Relaxed point defects in Ba3AgTeClO6 (P21/m)

Each is one defect in a periodic cell, named by the atoms that it adds and removes. Nearby atoms may have rearranged, and its site needn't be the most stable one. Unless it was free, the lattice is the bulk crystal's, which may come from another functional.

Ag in place of one O atom (Ag9Ba24Cl8O47Te8, charge +2, atomic moments summing to 0.8 μB), loosely relaxed in r2SCAN:
96
Lattice="12.096 0 -0.0487 2.9683 0 12.3392 6.048 -11.9743 -0.0243" pbc="T T T"
Cl 8.919 -7.468 0.931
Cl 15.026 -7.494 0.92
Cl 9.069 -1.571 0.889
Cl 2.981 -1.505 1.082
O 11.528 -10.971 1.924
O 5.856 -4.501 1.925
Ba 15.174 -10.589 2.014
O 5.968 -10.5 1.968
Ba 11.962 -7.331 1.952
O 12.027 -4.483 1.978
Ba 6.054 -1.642 1.969
Ba 8.903 -10.437 2.103
Ba 5.908 -7.532 2.079
Ba 9.076 -4.514 2.139
Ba 12.08 -1.567 2.109
Ba 2.988 -4.526 2.179
O 13.299 -9.196 3.146
O 7.352 -5.952 3.69
O 13.369 -11.969 3.761
O 16.75 -11.954 3.829
Te 12.051 -10.483 3.759
O 13.437 -5.892 3.847
O 7.41 -3.212 3.822
O 7.401 -11.842 3.924
Te 18.039 -10.517 3.872
O 16.624 -9.187 3.854
O 10.579 -9.148 3.85
O 4.608 -5.913 3.948
O 10.697 -5.881 3.922
Te 6.01 -4.575 3.862
Te 12.079 -4.505 3.93
O 13.459 -3.133 3.913
O 7.252 -9.085 3.951
O 4.683 -3.125 4.005
O 10.708 -3.13 3.96
Ag 14.89 -7.681 4.068
Ag 9.019 -7.489 4.098
Ag 9.012 -1.52 4.057
Ag 3.043 -1.471 4.268
O 12.58 -10.021 5.646
O 17.991 -10.54 5.802
O 6.181 -4.657 5.792
O 12.11 -4.552 5.843
Ba 15.037 -4.621 6.028
Ba 5.838 -7.427 6.086
Ba 11.997 -1.533 6.074
Ba 15.155 -10.542 6.209
Ba 8.503 -10.146 6.198
Ba 12.002 -7.442 6.188
Ba 9.164 -4.587 6.162
Ba 6.371 -2.038 6.154
Ag 11.152 -11.381 6.393
O 14.861 -7.549 6.41
O 3.567 -0.933 6.441
O 8.684 -7.34 6.476
O 9.165 -1.624 6.457
O 13.937 -2.72 7.788
O 10.301 -8.841 8.133
O 16.404 -6.1 8.13
Ag 18.085 -10.462 8.22
Ag 6.035 -4.558 8.213
Ag 12.153 -4.409 8.181
O 16.382 -8.867 8.289
Te 15.034 -7.473 8.327
O 10.366 -6.085 8.279
O 4.541 -2.749 8.283
Te 3.15 -1.386 8.308
O 7.737 -0.175 8.307
O 13.865 -0.02 8.278
Te 8.979 -7.442 8.386
O 13.673 -6.078 8.377
O 7.784 -2.951 8.401
Te 9.12 -1.535 8.384
O 10.467 -0.136 8.368
O 7.584 -8.809 8.496
O 10.52 -2.882 8.48
Ag 12.122 -10.384 8.579
O 13.669 -8.826 8.558
O 7.658 -6.067 8.68
O 4.475 -0.036 8.803
Ba 15.158 -4.433 10.003
Ba 18.008 -7.461 10.113
Ba 12.017 -7.396 10.134
Ba 12.21 -1.481 10.052
Ba 15.123 -10.512 10.171
Ba 9.044 -10.372 10.22
O 14.962 -1.703 10.15
Ba 6.151 -1.532 10.187
O 9.242 -7.56 10.315
O 15.212 -7.352 10.263
Ba 9.109 -4.484 10.252
O 9.057 -1.472 10.329
Cl 18.121 -10.49 11.22
Cl 12.109 -10.441 11.327
Cl 6.007 -4.479 11.329
Cl 12.205 -4.465 11.265

Ag in place of one Ba atom (Ag9Ba23Cl8O48Te8, charge -1), relaxed in r2SCAN:
96
Lattice="12.096 0 -0.0487 2.9683 0 12.3392 6.048 -11.9743 -0.0243" pbc="T T T"
Cl 15.115 -7.464 0.93
Cl 8.993 -7.398 0.943
Cl 3.014 -1.551 0.986
Cl 9.059 -1.507 0.961
O 12.145 -4.533 1.933
O 12.375 -10.868 1.955
Ba 11.975 -7.414 1.99
O 6.03 -4.552 1.979
Ba 15 -10.467 2.126
O 6.465 -10.434 2.132
Ba 5.969 -1.531 2.072
Ba 12.157 -1.438 2.112
Ba 6.1 -7.525 2.205
Ba 2.991 -4.523 2.201
Ba 9.019 -4.469 2.167
Ag 8.725 -10.272 2.325
O 10.516 -9.376 3.305
O 16.75 -11.842 3.577
O 16.726 -9.116 3.682
O 13.191 -8.922 3.698
Te 12.028 -10.487 3.826
O 10.707 -5.867 3.85
O 10.693 -3.097 3.784
Te 6.017 -4.504 3.928
Te 12.069 -4.463 3.882
O 4.606 -3.168 3.899
O 7.358 -3.08 3.896
O 13.445 -3.084 3.892
Ag 2.995 -1.291 3.937
Te 18.077 -10.481 3.984
O 4.679 -5.914 3.962
O 7.435 -5.842 3.97
O 13.459 -5.82 3.98
Ag 9.105 -7.647 4.071
Ag 15.051 -7.559 4.113
Ag 9.024 -1.415 4.128
O 4.909 -0.097 4.066
O 7.261 -11.892 4.336
O 13.575 -11.583 4.291
O 7.251 -9.067 4.41
O 11.735 -10.043 5.681
O 17.611 -10.56 5.837
O 6.019 -4.444 5.849
O 11.977 -4.414 5.801
Ba 9.06 -10.507 6.071
Ba 12.115 -7.381 6.094
Ba 9.035 -4.508 6.121
Ba 15.104 -4.426 6.063
Ba 6.021 -1.576 6.106
Ba 12.069 -1.53 6.132
Ba 5.983 -7.429 6.172
Ba 15.023 -10.493 6.262
O 9.277 -7.348 6.411
O 3.065 -1.595 6.414
O 15.195 -7.659 6.467
O 9.172 -1.577 6.488
Ag 12.082 -10.48 7.964
Ag 18.129 -10.464 8.088
Ag 12.069 -4.498 8.147
O 7.731 -8.854 8.16
O 13.732 -6.151 8.232
Ag 6.027 -4.501 8.203
O 13.744 -0.13 8.223
Te 9.092 -7.477 8.314
O 7.71 -6.109 8.294
O 13.738 -2.883 8.319
Te 3.02 -1.506 8.323
O 7.666 -0.156 8.316
O 4.399 -0.136 8.325
O 13.758 -8.911 8.448
O 10.467 -8.838 8.399
Te 15.111 -7.514 8.38
O 16.481 -6.137 8.353
O 4.382 -2.888 8.424
O 7.704 -2.912 8.374
Te 9.057 -1.522 8.401
O 10.439 -6.092 8.527
O 10.439 -2.874 8.539
O 10.402 -0.127 8.492
O 16.478 -8.877 8.575
Ba 9.098 -10.478 10.053
Ba 12.107 -7.519 10.128
Ba 18.197 -7.487 10.074
Ba 15.094 -4.51 10.077
Ba 6.024 -1.468 10.124
Ba 12.145 -1.483 10.104
Ba 15.064 -10.535 10.217
Ba 9.044 -4.503 10.175
O 15.078 -1.441 10.229
O 8.932 -7.56 10.265
O 15.012 -7.361 10.329
O 8.926 -1.479 10.355
Cl 18.207 -10.475 11.243
Cl 12.037 -10.491 11.334
Cl 6.008 -4.488 11.304
Cl 12.107 -4.477 11.29

Ba in place of one O atom (Ag8Ba25Cl8O47Te8, charge +2), relaxed in r2SCAN:
96
Lattice="12.096 0 -0.0487 2.9683 0 12.3392 6.048 -11.9743 -0.0243" pbc="T T T"
Ba 17.831 -11.718 0.16
Cl 15.1 -7.426 0.91
Cl 9.135 -1.509 0.857
Cl 9.02 -7.482 1.012
Cl 2.934 -1.441 0.974
O 12.016 -10.454 1.983
O 6.025 -4.46 2.035
Ba 14.814 -10.373 2.077
Ba 12.073 -7.498 2.134
O 12.212 -4.576 2.127
Ba 6.057 -1.497 2.144
Ba 9.225 -10.477 2.187
Ba 6.016 -7.255 2.228
Ba 9.057 -4.458 2.238
Ba 3.023 -4.527 2.296
Ba 12.368 -1.949 2.489
O 16.884 -11.87 2.744
O 16.662 -9.117 3.479
Te 18.156 -10.445 3.605
O 7.55 -11.898 3.774
O 10.681 -5.995 3.84
O 10.727 -11.884 3.918
O 13.461 -11.842 3.886
O 4.673 -2.997 3.884
O 7.435 -3.009 3.927
Te 12.064 -10.496 3.968
O 10.666 -9.147 3.981
O 13.385 -9.096 3.953
O 13.441 -6.058 4.043
O 4.661 -5.753 4.04
O 7.386 -5.758 4
Te 6.038 -4.358 3.992
Ag 9.362 -1.226 4.038
Ag 15.191 -7.559 4.146
Ag 8.961 -7.512 4.123
Te 12.073 -4.701 4.09
O 10.743 -3.248 4.076
O 13.487 -3.351 4.262
O 7.282 -9.041 4.427
Ag 2.976 -1.487 4.481
O 17.578 -11.001 5.333
O 12.073 -10.536 5.877
O 6.043 -4.329 5.908
Ba 9.078 -10.404 5.962
O 11.95 -4.784 5.978
Ba 6.105 -1.455 6.112
Ba 14.963 -10.425 6.176
Ba 12.069 -7.543 6.16
Ba 6.069 -7.214 6.179
Ba 15.071 -4.663 6.208
Ba 9.017 -4.34 6.158
Ba 12.059 -1.623 6.257
O 9.207 -7.046 6.396
O 9.053 -1.335 6.382
O 15.177 -7.596 6.497
O 3.347 -2.02 6.662
Ag 18.063 -10.357 7.534
O 7.65 -8.701 7.932
O 13.783 -0.199 7.935
Ag 12.029 -10.448 8.212
O 10.424 -8.703 8.151
Ag 5.887 -4.297 8.242
Te 9.032 -7.309 8.258
Ag 12.09 -4.504 8.272
O 10.424 -2.792 8.255
O 7.686 -2.748 8.309
Te 9.075 -1.394 8.303
O 13.785 -11.971 8.375
O 13.757 -8.919 8.444
Te 15.123 -7.527 8.409
O 13.734 -6.175 8.369
O 16.464 -6.114 8.403
O 7.641 -5.962 8.363
O 4.423 -0.201 8.378
O 10.474 -0.04 8.367
O 16.516 -8.887 8.514
Te 3.027 -1.543 8.471
O 10.385 -5.995 8.645
O 13.732 -2.877 8.583
O 4.303 -2.844 9.096
Ba 8.906 -10.307 9.538
Ba 12.03 -7.495 10.123
Ba 18.176 -7.406 10.067
Ba 12.005 -1.48 10.061
Ba 15.16 -10.455 10.167
O 8.863 -7.639 10.166
Ba 8.998 -4.346 10.159
Ba 6.154 -1.399 10.168
Ba 15.045 -4.662 10.307
O 9.1 -1.457 10.266
O 15.083 -7.486 10.362
O 14.812 -1.019 10.367
Cl 18.301 -10.425 11.233
Cl 11.478 -10.454 11.422
Cl 12.007 -4.504 11.352
Cl 6.056 -4.445 11.411

Ba in place of one O atom (Ag8Ba25Cl8O47Te8, charge +4), loosely relaxed in r2SCAN:
96
Lattice="12.096 0 -0.0487 2.9683 0 12.3392 6.048 -11.9743 -0.0243" pbc="T T T"
Cl 9.006 -7.488 0.928
Cl 15.13 -7.571 1.024
Cl 8.922 -1.576 0.995
Cl 2.87 -1.439 1.012
O 6.241 -10.653 1.762
O 12.033 -10.533 1.925
O 11.979 -4.52 1.888
Ba 11.942 -1.773 1.877
Ba 9.12 -10.424 2.046
Ba 12.044 -7.505 2.026
Ba 6.064 -7.307 2.027
O 6.024 -4.528 1.964
Ba 9.018 -4.527 2.142
Ba 5.952 -1.536 2.09
Ba 14.913 -10.608 2.188
Ba 2.998 -4.498 2.163
O 10.795 -0.014 3.513
Te 18.108 -10.568 3.584
O 7.248 -9.109 3.704
O 13.453 -5.915 3.741
O 10.66 -9.09 3.818
Te 12.057 -4.589 3.831
O 13.403 -3.146 3.803
O 13.319 -11.901 3.927
O 10.574 -11.846 3.86
Te 11.977 -10.498 3.864
O 13.392 -9.139 3.875
O 10.712 -5.971 3.853
O 4.664 -5.897 3.898
O 7.393 -5.854 3.941
Te 6.014 -4.471 3.911
O 10.675 -3.226 3.934
O 4.622 -3.126 3.888
O 7.377 -3.095 3.896
Ag 15.154 -7.568 3.995
Ag 2.841 -1.431 4.055
Ag 8.954 -7.572 4.199
O 16.807 -9.48 4.437
Ag 9.047 -1.512 4.403
O 7.127 -11.597 4.745
O 11.964 -10.456 5.795
O 12.165 -4.646 5.767
O 5.984 -4.471 5.829
Ba 12.064 -7.424 5.994
Ba 5.886 -1.557 6.036
Ba 14.584 -10.322 6.11
Ba 5.945 -7.185 6.144
Ba 9.022 -4.553 6.063
Ba 15.125 -4.529 6.092
Ba 12.219 -2.019 6.062
Ba 9.321 -10.52 6.23
O 15.006 -7.419 6.329
O 3.077 -1.521 6.42
O 9.335 -7.275 6.486
O 9.716 -0.836 6.475
Ba 17.794 -10.79 7.004
O 7.566 -8.86 7.724
O 7.82 -2.648 7.75
Ag 12.082 -10.449 8.222
O 16.505 -8.827 8.168
Te 15.112 -7.447 8.239
O 16.461 -6.043 8.203
Ag 11.964 -4.643 8.163
Ag 6.142 -4.334 8.162
O 10.501 -2.826 8.216
O 13.731 -0.093 8.242
O 13.9 -11.945 8.299
O 13.748 -8.833 8.311
Te 8.967 -7.561 8.342
O 7.631 -6.124 8.337
O 13.762 -2.885 8.278
Te 3.016 -1.484 8.338
Te 9.191 -1.378 8.27
O 13.735 -6.087 8.364
O 4.409 -2.845 8.414
O 4.399 -0.11 8.388
O 10.278 -8.987 8.465
O 10.318 -6.252 8.8
O 10.551 -0.1 8.835
Ag 18.953 -9.763 9.472
Ba 6.178 -1.466 10.015
Ba 12.183 -7.517 10.094
Ba 9.068 -4.388 10.115
Ba 15.083 -4.437 10.067
O 8.873 -1.754 10.146
Ba 12.184 -1.595 10.145
Ba 15.201 -10.355 10.155
O 8.491 -7.954 10.183
O 15.221 -7.48 10.189
Ba 17.961 -7.078 10.191
O 15.052 -1.448 10.245
Ba 9.462 -10.709 10.485
Cl 12.358 -10.499 11.31
Cl 12.085 -4.542 11.27
Cl 6.064 -4.291 11.341
Cl 18.128 -10.656 11.472

Ba in place of one O atom (Ag8Ba25Cl8O47Te8, charge +3, atomic moments summing to 0.7 μB), loosely relaxed in r2SCAN:
96
Lattice="12.096 0 -0.0487 2.9683 0 12.3392 6.048 -11.9743 -0.0243" pbc="T T T"
Cl 9.037 -7.475 0.903
Cl 15.102 -7.557 1.025
Cl 8.886 -1.584 0.951
Cl 2.94 -1.498 0.973
O 6.542 -11.057 1.647
Ba 6.065 -7.181 1.902
O 12.041 -4.557 1.915
Ba 11.948 -1.71 1.907
O 12.026 -10.536 1.956
O 6.061 -4.449 1.972
Ba 14.794 -10.614 2.115
Ba 9.079 -10.446 2.068
Ba 12.037 -7.511 2.061
Ba 5.94 -1.532 2.109
Ba 2.97 -4.496 2.179
Ba 9.042 -4.496 2.163
O 16.688 -11.933 3.378
Te 17.976 -10.439 3.375
O 7.197 -8.965 3.426
O 13.471 -5.934 3.815
O 10.559 -11.862 3.874
Te 11.948 -10.5 3.898
O 10.639 -9.094 3.852
O 13.367 -9.139 3.909
O 10.71 -5.978 3.866
O 4.668 -5.873 3.855
O 7.397 -5.809 3.944
Te 12.068 -4.603 3.855
Te 6.01 -4.442 3.926
O 10.689 -3.233 3.941
O 13.42 -3.157 3.857
O 4.609 -3.109 3.897
O 13.289 -11.9 3.963
Ag 15.29 -7.7 4.007
O 7.37 -3.063 3.958
Ag 2.789 -1.386 4.087
Ag 8.889 -7.616 4.249
Ag 9.085 -1.47 4.286
O 7.017 -11.438 4.585
O 16.875 -9.487 4.76
O 11.934 -10.476 5.829
O 12.135 -4.633 5.795
O 5.936 -4.469 5.844
Ba 12.095 -7.437 5.988
Ba 5.918 -1.557 6.048
Ba 14.561 -10.349 6.104
Ba 5.933 -7.182 6.121
Ba 9.023 -4.549 6.055
Ba 15.111 -4.523 6.084
Ba 12.205 -1.991 6.065
Ba 9.299 -10.54 6.253
O 15.036 -7.372 6.34
O 9.662 -0.892 6.448
O 9.404 -7.244 6.506
O 3.14 -1.472 6.452
Ba 17.796 -10.762 6.886
O 7.593 -8.835 7.675
O 7.82 -2.689 7.806
O 16.523 -8.807 8.186
Te 15.118 -7.441 8.249
O 16.46 -6.028 8.242
Ag 11.954 -4.651 8.171
Ag 6.115 -4.359 8.177
O 10.508 -2.824 8.218
O 13.695 -0.106 8.2
O 13.873 -11.969 8.286
Ag 12.063 -10.451 8.257
O 13.758 -8.833 8.286
Te 8.989 -7.57 8.35
O 7.656 -6.132 8.349
O 13.771 -2.877 8.258
Te 9.186 -1.383 8.26
O 13.734 -6.081 8.37
Te 3.009 -1.462 8.373
O 10.296 -8.987 8.492
O 4.409 -2.813 8.483
O 4.364 -0.077 8.514
O 10.542 -0.085 8.771
O 10.321 -6.254 8.854
Ag 19.086 -9.949 9.353
Ba 6.197 -1.481 10.031
Ba 15.232 -10.356 10.114
Ba 12.203 -7.527 10.096
Ba 9.054 -4.374 10.093
Ba 15.081 -4.443 10.081
Ba 12.155 -1.579 10.123
O 8.494 -7.997 10.187
O 15.194 -7.489 10.199
Ba 17.98 -7.216 10.154
O 8.901 -1.72 10.151
O 14.963 -1.427 10.28
Ba 9.491 -10.733 10.72
Cl 12.429 -10.511 11.322
Cl 12.072 -4.535 11.268
Cl 6.06 -4.364 11.313
Cl 18.149 -10.605 11.431

Ba in place of one Cl atom (Ag8Ba25Cl7O48Te8, charge +1), loosely relaxed in r2SCAN:
96
Lattice="12.096 0 -0.0487 2.9683 0 12.3392 6.048 -11.9743 -0.0243" pbc="T T T"
Cl 15.096 -7.77 0.793
Cl 9.042 -1.233 0.822
Cl 9.028 -7.455 0.974
Cl 2.972 -1.535 1.003
O 12.62 -10.474 1.694
O 12.196 -4.485 1.933
Ba 12.156 -7.377 2.015
O 6.159 -4.489 1.956
Ba 6.109 -1.625 2.034
Ba 8.912 -10.479 2.138
O 6.024 -10.481 2.161
Ba 6.055 -7.545 2.175
Ba 2.988 -4.514 2.175
Ba 9.042 -4.472 2.153
Ba 12.102 -1.449 2.155
Ba 15.292 -10.481 2.431
O 10.814 -11.846 3.326
O 10.817 -9.123 3.358
Te 12.14 -10.491 3.689
O 4.677 -5.911 3.768
O 10.725 -5.845 3.802
O 4.68 -3.149 3.833
O 10.719 -3.077 3.763
O 13.481 -11.88 3.94
O 7.427 -5.899 3.944
O 13.465 -5.86 3.939
Te 6.048 -4.527 3.904
Te 12.09 -4.462 3.882
O 13.475 -3.095 3.931
O 13.485 -9.111 3.97
Ag 9.181 -7.563 4.006
O 7.425 -3.132 3.975
Ag 3.139 -1.427 4.028
O 7.441 -11.857 4.065
O 16.807 -11.88 4.059
Te 18.164 -10.482 4.073
O 7.441 -9.105 4.066
O 16.804 -9.087 4.061
Ag 15.112 -7.421 4.433
Ag 9.067 -1.564 4.508
O 11.681 -10.519 5.542
O 5.921 -4.556 5.813
O 11.969 -4.451 5.791
O 18.175 -10.482 5.99
Ba 15.15 -10.464 6.137
Ba 6.18 -7.456 6.1
Ba 12.073 -7.42 6.074
Ba 9.084 -4.58 6.091
Ba 15.137 -4.41 6.069
Ba 6.026 -1.557 6.099
Ba 12.234 -1.531 6.078
Ba 8.953 -10.48 6.171
O 9.202 -7.445 6.331
O 3.152 -1.519 6.352
O 15.691 -7.865 6.649
O 9.665 -1.067 6.714
Ag 11.954 -10.478 7.767
O 13.906 -6.073 7.911
O 7.867 -2.891 7.912
O 13.619 -8.761 8.138
Ag 12.116 -4.492 8.141
O 7.694 -8.807 8.198
O 7.745 -6.059 8.214
Ag 6.079 -4.479 8.164
O 13.798 -2.926 8.18
O 7.572 -0.211 8.197
O 13.734 -0.173 8.187
O 10.437 -8.858 8.343
Te 9.105 -7.458 8.254
O 10.478 -6.075 8.31
O 4.442 -2.898 8.323
Te 3.059 -1.522 8.277
Ag 17.931 -10.496 8.38
Te 15.116 -7.497 8.446
O 4.38 -0.11 8.38
Te 9.065 -1.477 8.493
O 16.548 -6.2 8.617
O 10.498 -2.772 8.652
O 16.248 -8.973 9.19
O 10.188 -0.015 9.292
Ba 14.087 -10.453 9.902
Ba 8.948 -10.474 9.986
Ba 12.309 -1.576 10.046
Ba 6.244 -7.426 10.067
Ba 11.933 -7.413 10.128
Ba 9.035 -4.477 10.118
Ba 15.087 -4.508 10.087
O 9.024 -7.439 10.213
Ba 5.88 -1.562 10.163
O 15.076 -1.555 10.191
O 14.557 -7.229 10.305
O 8.494 -1.786 10.339
Cl 12.063 -4.459 11.337
Cl 6.011 -4.533 11.358
Cl 11.569 -10.479 11.459
Ba 16.759 -10.525 11.658

Ba in place of one Cl atom (Ag8Ba25Cl7O48Te8, charge +3), loosely relaxed in r2SCAN:
96
Lattice="12.096 0 -0.0487 2.9683 0 12.3392 6.048 -11.9743 -0.0243" pbc="T T T"
Cl 9.067 -0.989 0.566
Cl 15.129 -7.553 0.868
Cl 9.03 -7.495 1.022
Cl 3.017 -1.452 0.999
O 12.1 -10.459 1.934
O 6.116 -10.323 1.945
O 6.094 -4.46 1.953
O 12.093 -4.531 1.974
Ba 12.088 -1.522 2.049
Ba 12.041 -7.442 2.09
Ba 6.049 -1.429 2.075
Ba 9.047 -10.45 2.231
Ba 15.108 -10.364 2.199
Ba 6.066 -7.471 2.155
Ba 2.97 -4.48 2.199
Ba 9.039 -4.493 2.186
O 16.745 -11.856 3.627
Te 18.11 -10.491 3.834
O 10.696 -3.103 3.85
O 4.654 -3.048 3.825
O 7.36 -11.887 3.86
O 10.793 -11.851 3.93
O 13.527 -11.787 3.878
Te 12.137 -10.439 3.88
O 10.728 -9.096 3.916
O 16.77 -9.087 3.896
O 13.457 -9.021 3.851
O 10.677 -5.866 3.925
O 4.662 -5.811 3.882
Te 12.061 -4.489 3.917
Te 6.027 -4.409 3.884
O 13.442 -3.119 3.911
O 7.397 -3.026 3.904
O 13.427 -5.875 3.969
O 7.405 -5.794 3.966
O 7.388 -9.16 4.108
Ag 3.012 -1.474 4.132
Ag 9.089 -1.464 4.062
Ag 15.119 -7.438 4.244
Ag 9.047 -7.476 4.359
O 17.837 -10.795 5.745
O 12.175 -10.423 5.811
O 5.969 -4.373 5.809
O 12.022 -4.428 5.829
Ba 9.426 -10.603 6.023
Ba 12.166 -7.47 6.047
Ba 5.908 -7.12 6.008
Ba 12.06 -1.521 6.04
Ba 15.102 -10.56 6.138
Ba 9.087 -4.41 6.123
Ba 15.027 -4.355 6.111
Ba 6.118 -1.545 6.082
O 9.131 -1.467 6.473
O 2.731 -1.304 6.517
O 8.559 -7.994 6.603
O 15.376 -7.889 6.57
Ag 6.758 -9.768 7.204
O 10.353 -6.268 7.993
O 13.751 -6.203 8.039
Ag 12.067 -10.488 8.118
Ag 12.046 -4.647 8.113
O 4.368 -2.811 8.148
Ag 5.982 -4.472 8.152
O 16.474 -6.159 8.347
O 13.754 -2.953 8.335
O 7.635 -2.898 8.269
Te 8.99 -7.565 8.416
Te 15.099 -7.548 8.425
O 7.636 -6.166 8.388
O 10.349 -3.002 8.36
Te 9.025 -1.558 8.377
Te 2.969 -1.495 8.405
O 7.669 -0.156 8.37
O 4.305 -0.078 8.401
O 10.31 -8.983 8.456
O 13.725 -8.927 8.479
O 10.418 -0.205 8.578
O 13.646 -0.189 8.746
O 16.425 -8.926 8.94
O 7.579 -8.935 8.987
Ba 17.981 -10.679 9.8
Ba 12.046 -2.011 10.041
Ba 12.041 -7.489 10.101
Ba 15.108 -4.521 10.107
Ba 5.984 -1.551 10.099
Ba 14.682 -10.605 10.228
Ba 18.087 -7.151 10.156
Ba 8.996 -4.523 10.164
Ba 9.32 -10.579 10.295
O 9.223 -7.275 10.316
O 14.867 -7.224 10.319
O 15.273 -1.682 10.284
O 8.936 -1.627 10.316
Cl 12.064 -4.67 11.364
Cl 5.995 -4.357 11.375
Cl 12.04 -10.461 11.465

Ba in place of one Cl atom (Ag8Ba25Cl7O48Te8, charge +2, atomic moments summing to 0.4 μB), relaxed in r2SCAN:
96
Lattice="12.096 0 -0.0487 2.9683 0 12.3392 6.048 -11.9743 -0.0243" pbc="T T T"
Cl 15.091 -7.766 0.799
Cl 9.048 -1.232 0.828
Cl 9.04 -7.459 0.974
Cl 2.983 -1.53 1.001
O 12.609 -10.472 1.696
O 12.193 -4.486 1.946
Ba 12.15 -7.371 2.029
O 6.155 -4.492 1.969
Ba 6.104 -1.633 2.044
Ba 8.915 -10.479 2.13
O 6.03 -10.482 2.154
Ba 6.06 -7.533 2.189
Ba 2.995 -4.519 2.178
Ba 9.047 -4.468 2.157
Ba 12.106 -1.46 2.171
Ba 15.3 -10.483 2.438
O 10.812 -11.846 3.34
O 10.814 -9.125 3.376
Te 12.136 -10.492 3.696
O 4.678 -5.906 3.785
O 10.724 -5.846 3.819
O 4.679 -3.146 3.845
O 10.723 -3.083 3.778
O 13.481 -11.876 3.936
O 13.466 -5.865 3.945
Te 6.047 -4.523 3.914
Te 12.092 -4.467 3.891
O 13.478 -3.104 3.937
O 7.443 -9.107 4.05
O 13.482 -9.113 3.969
Ag 9.175 -7.559 4.009
O 7.43 -5.888 3.955
O 7.424 -3.127 3.98
Ag 3.133 -1.43 4.033
O 7.444 -11.854 4.05
O 16.813 -11.876 4.057
Te 18.171 -10.482 4.058
O 16.811 -9.09 4.057
Ag 15.117 -7.419 4.434
Ag 9.071 -1.567 4.505
O 11.704 -10.524 5.556
O 5.923 -4.548 5.821
O 11.974 -4.455 5.798
O 18.193 -10.48 5.97
Ba 15.105 -10.467 6.105
Ba 6.188 -7.454 6.089
Ba 12.064 -7.417 6.069
Ba 9.08 -4.595 6.088
Ba 15.133 -4.397 6.063
Ba 6.016 -1.56 6.094
Ba 12.241 -1.533 6.065
Ba 8.954 -10.479 6.169
O 9.186 -7.48 6.35
O 3.135 -1.496 6.372
O 15.697 -7.889 6.655
O 9.67 -1.05 6.714
Ag 11.949 -10.476 7.785
O 13.914 -6.089 7.897
O 7.876 -2.878 7.907
O 13.628 -8.771 8.141
Ag 12.115 -4.506 8.134
O 7.674 -8.818 8.223
O 7.742 -6.067 8.216
Ag 6.077 -4.466 8.158
O 13.796 -2.918 8.187
O 7.585 -0.2 8.198
O 13.719 -0.167 8.205
Ag 17.861 -10.495 8.265
Te 9.089 -7.471 8.261
O 10.469 -6.096 8.307
O 4.428 -2.88 8.325
Te 3.044 -1.511 8.283
O 10.419 -8.869 8.362
Te 15.121 -7.504 8.436
O 4.366 -0.106 8.389
Te 9.074 -1.468 8.483
O 16.548 -6.21 8.604
O 10.502 -2.763 8.639
O 16.269 -8.971 9.189
O 10.219 -0.01 9.281
Ba 14.142 -10.454 9.908
Ba 8.919 -10.476 10.003
Ba 6.242 -7.406 10.076
Ba 11.936 -7.412 10.127
Ba 9.033 -4.476 10.11
Ba 15.084 -4.509 10.082
Ba 12.305 -1.591 10.058
O 9.017 -7.445 10.209
Ba 5.888 -1.563 10.157
O 15.07 -1.545 10.183
O 14.571 -7.252 10.285
O 8.517 -1.755 10.323
Cl 6.017 -4.53 11.33
Cl 12.068 -4.461 11.309
Cl 11.57 -10.478 11.437
Ba 16.761 -10.515 11.689

Ba in place of one Ag atom (Ag7Ba25Cl8O48Te8, charge +1), loosely relaxed in r2SCAN:
96
Lattice="12.096 0 -0.0487 2.9683 0 12.3392 6.048 -11.9743 -0.0243" pbc="T T T"
Cl 9.006 -7.481 0.965
Cl 15.063 -7.449 0.994
Cl 2.984 -1.497 0.969
Cl 8.987 -1.53 0.995
O 12.044 -10.477 1.884
O 6.076 -10.391 1.879
O 12.12 -4.551 1.955
O 6.035 -4.435 1.989
Ba 12.041 -1.535 2.029
Ba 8.976 -10.474 2.121
Ba 15.048 -10.467 2.074
Ba 5.98 -7.499 2.114
Ba 12.067 -7.451 2.091
Ba 6.009 -1.53 2.127
Ba 2.984 -4.501 2.206
Ba 9.02 -4.487 2.174
O 16.705 -11.881 3.62
O 7.339 -11.884 3.792
O 13.406 -11.855 3.85
Te 12.037 -10.473 3.841
Te 18.062 -10.499 3.765
O 10.664 -9.104 3.842
O 13.413 -9.095 3.849
O 16.697 -9.12 3.765
O 10.705 -3.121 3.82
O 10.663 -11.841 3.851
O 4.642 -5.873 3.878
O 7.382 -5.862 3.907
O 10.702 -5.885 3.892
Te 6.011 -4.484 3.933
Te 12.07 -4.508 3.901
O 4.647 -3.102 3.95
O 13.441 -3.132 3.895
O 7.344 -9.123 3.955
Ag 9.019 -7.497 3.996
O 13.447 -5.891 3.953
O 7.389 -3.106 3.98
Ag 2.976 -1.484 4.015
Ag 9.053 -1.507 4.379
Ag 15.094 -7.475 4.538
O 18.019 -10.632 5.653
O 12.026 -10.471 5.772
O 5.969 -4.547 5.848
O 12.001 -4.446 5.814
Ba 9.13 -10.48 6.033
Ba 14.822 -10.517 5.993
Ba 6.166 -7.339 6.017
Ba 12.175 -1.597 5.972
Ba 11.936 -7.443 6.06
Ba 15.115 -4.428 6.123
Ba 5.909 -1.534 6.1
Ba 9.082 -4.493 6.163
O 9.035 -7.37 6.379
O 2.95 -1.532 6.4
O 9.564 -1.041 6.645
O 15.747 -8.107 6.727
O 13.839 -6.28 7.737
O 7.726 -2.762 7.871
Ba 17.813 -10.412 8.042
Ag 12.107 -10.462 8.144
O 10.377 -8.882 8.216
Ag 12.174 -4.563 8.156
Ag 6.077 -4.444 8.198
O 7.642 -8.771 8.28
Te 9.066 -7.456 8.298
O 10.482 -6.122 8.332
O 13.776 -2.922 8.342
O 4.404 -2.83 8.309
Te 2.994 -1.486 8.32
O 13.674 -0.161 8.291
O 4.321 -0.072 8.253
O 7.757 -6.023 8.384
O 13.805 -8.928 8.504
Te 15.135 -7.513 8.473
O 16.499 -6.122 8.472
O 10.422 -2.881 8.48
Te 9.062 -1.49 8.456
O 7.725 -0.08 8.455
O 10.337 -0.211 9.133
O 16.373 -8.746 9.293
Ba 9.079 -10.464 10.08
Ba 12.041 -7.501 10.086
Ba 15.163 -4.453 10.149
Ba 5.99 -1.484 10.082
O 9.083 -7.536 10.248
Ba 9.111 -4.49 10.187
Ba 12.218 -1.632 10.2
O 15.128 -1.444 10.221
Ba 6.211 -7.323 10.262
O 14.621 -6.997 10.275
O 8.627 -1.882 10.316
Ba 14.925 -10.529 10.479
Cl 11.919 -10.483 11.309
Cl 18.307 -10.488 11.269
Cl 12.114 -4.557 11.305
Cl 6.061 -4.404 11.341
